Relaxed structures: β-Al1.25Ga0.75O3/β-Al1.5In0.25Ga0.25O3 on β-Al0.5Ga1.5O3(010)

Each layer is strained to the substrate's lattice, and an alloy is one ordered cell. In a superlattice, the layers' middles were held while the interfaces relaxed.

Bulk beta-Al1.5In0.25Ga0.25O3, strained in its (010) plane (Al1.5In0.25Ga0.25O3), relaxed in r2SCAN:
{"group": "Pm", "cell": {"a": 5.761, "b": 2.985, "c": 12.128, "beta": 103.59}, "sites": [["Al", "1a", 0.2974, 0, 0.0813], ["Al", "1a", 0.3406, 0, 0.6676], ["Al", "1a", 0.7073, 0, 0.9059], ["Al", "1b", 0.161, 0.5, 0.8442], ["Al", "1b", 0.7968, 0.5, 0.6076], ["Al", "1b", 0.8473, 0.5, 0.1439], ["Ga", "1b", 0.2022, 0.5, 0.4194], ["In", "1a", 0.6634, 0, 0.3431], ["O", "1a", 0.0487, 0, 0.1443], ["O", "1a", 0.2327, 0, 0.5089], ["O", "1a", 0.395, 0, 0.8289], ["O", "1a", 0.6098, 0, 0.1555], ["O", "1a", 0.7644, 0, 0.5267], ["O", "1a", 0.9526, 0, 0.84], ["O", "1b", 0.1088, 0.5, 0.682], ["O", "1b", 0.264, 0.5, 0.0006], ["O", "1b", 0.4131, 0.5, 0.3315], ["O", "1b", 0.5455, 0.5, 0.6682], ["O", "1b", 0.7395, 0.5, 0.9855], ["O", "1b", 0.9098, 0.5, 0.3149]]}

A superlattice of the two layers (39 Al, 14 Ga, 3 In and 84 O atoms), relaxed in r2SCAN:
140
Lattice="5.761 0 0 -2.9107 11.788 0 0 0 20.6782" pbc="T T T"
Al 2.918 3.984 0.043
O 0.067 5.96 0.014
Al 1.364 1.817 1.433
Ga 2.864 6.963 1.419
O 1.279 7.996 1.44
Al 1.474 9.953 1.441
O -1.408 11.735 1.38
O 4.259 0.055 1.454
O 1.562 3.796 1.455
O 4.1 3.986 1.48
Ga -0.025 4.828 1.457
O -1.269 7.836 1.452
Al 4.324 1.057 2.915
O 0.168 1.846 2.902
O 2.769 2.026 2.909
Al 2.928 3.985 2.932
O 0.043 5.918 2.924
O 2.799 5.874 2.902
Al -0.076 7.794 2.917
O 0.123 9.739 2.921
O 2.636 9.902 2.918
Ga -1.482 10.718 2.901
O 1.505 0.008 4.384
O 4.271 0.066 4.384
Al 1.359 1.862 4.384
O 1.571 3.796 4.384
O 4.116 3.957 4.384
Ga -0.018 4.812 4.384
Ga 2.873 6.969 4.384
O -1.26 7.835 4.384
O 1.278 7.976 4.384
Al 1.465 9.951 4.384
Al 4.323 1.069 5.846
O 0.158 1.871 5.846
O 2.77 2.034 5.846
Al 2.937 3.983 5.846
O 0.044 5.914 5.846
O 2.811 5.863 5.846
Al -0.07 7.785 5.846
O 0.125 9.74 5.846
O 2.638 9.891 5.846
Ga -1.483 10.71 5.846
O 4.269 0.058 7.301
Al 1.359 1.835 7.316
O 1.568 3.793 7.299
O 4.116 3.966 7.276
Ga -0.019 4.823 7.309
Ga 2.87 6.965 7.32
O -1.266 7.84 7.307
O 1.281 7.98 7.306
Al 1.466 9.951 7.307
O -1.403 11.776 7.322
Al 2.928 3.966 8.706
O 0.067 5.962 8.744
Al 4.314 1.039 8.774
O 0.165 1.792 8.776
O 2.765 2 8.763
O 2.812 5.884 8.817
Al -0.067 7.82 8.763
O 0.126 9.746 8.763
O 2.632 9.879 8.78
Ga -1.49 10.696 8.795
O 4.225 3.928 10.029
O 1.508 3.749 10.106
O 4.254 0.035 10.235
Ga 0.015 4.868 10.198
Ga 2.882 7.06 10.247
O -1.237 7.875 10.238
Al 1.322 1.773 10.255
O 1.271 8.018 10.253
Al 1.468 9.954 10.258
O -1.433 11.703 10.317
Al 4.294 0.979 11.731
O 0.128 1.772 11.73
O 2.704 1.855 11.731
In 2.959 4.029 11.668
O 0.069 5.947 11.694
Al -0.065 7.841 11.727
O 0.084 9.772 11.725
O 2.667 9.913 11.731
O 2.839 6.137 11.829
Al -1.491 10.687 11.75
O 4.246 0.012 13.213
Al 1.295 1.723 13.226
O 1.438 3.712 13.196
O 4.332 3.89 13.204
Ga 0.04 4.929 13.214
Al 2.902 7.168 13.241
O -1.238 7.88 13.215
O 1.312 8.038 13.214
Al 1.475 9.952 13.216
O -1.453 11.634 13.229
Al 4.279 0.959 14.708
O 0.131 1.701 14.708
O 2.691 1.834 14.708
In 2.917 4.044 14.708
O 0.11 5.998 14.708
O 2.858 6.208 14.708
Al -0.06 7.869 14.708
O 0.087 9.771 14.708
O 2.668 9.902 14.708
Al -1.493 10.679 14.708
O 4.242 0.007 16.201
Al 1.29 1.696 16.201
O 1.417 3.712 16.201
O 4.326 3.908 16.201
Ga 0.03 4.944 16.201
Al 2.903 7.163 16.201
O -1.238 7.877 16.201
O 1.317 8.04 16.201
Al 1.478 9.951 16.201
O -1.451 11.617 16.201
Al 4.289 0.967 17.692
O 0.131 1.746 17.699
O 2.698 1.848 17.693
In 2.94 4.041 17.745
O 0.075 5.946 17.732
O 2.841 6.178 17.653
Al -0.074 7.838 17.71
O 0.079 9.757 17.712
O 2.663 9.918 17.694
Al -1.491 10.685 17.695
O 4.245 0.032 19.192
Al 1.324 1.754 19.18
Ga 0.006 4.869 19.235
Al 2.879 7.056 19.179
O -1.276 7.828 19.19
O 1.318 8.003 19.19
Al 1.475 9.947 19.182
O -1.437 11.661 19.166
O 1.501 3.748 19.317
O 4.21 3.933 19.388
O 2.812 5.929 20.556
Al -1.488 10.699 20.638
Al 4.31 1.036 20.655
O 0.16 1.789 20.653
O 2.761 2 20.666
Al -0.08 7.822 20.661
O 0.077 9.759 20.657
O 2.67 9.927 20.655
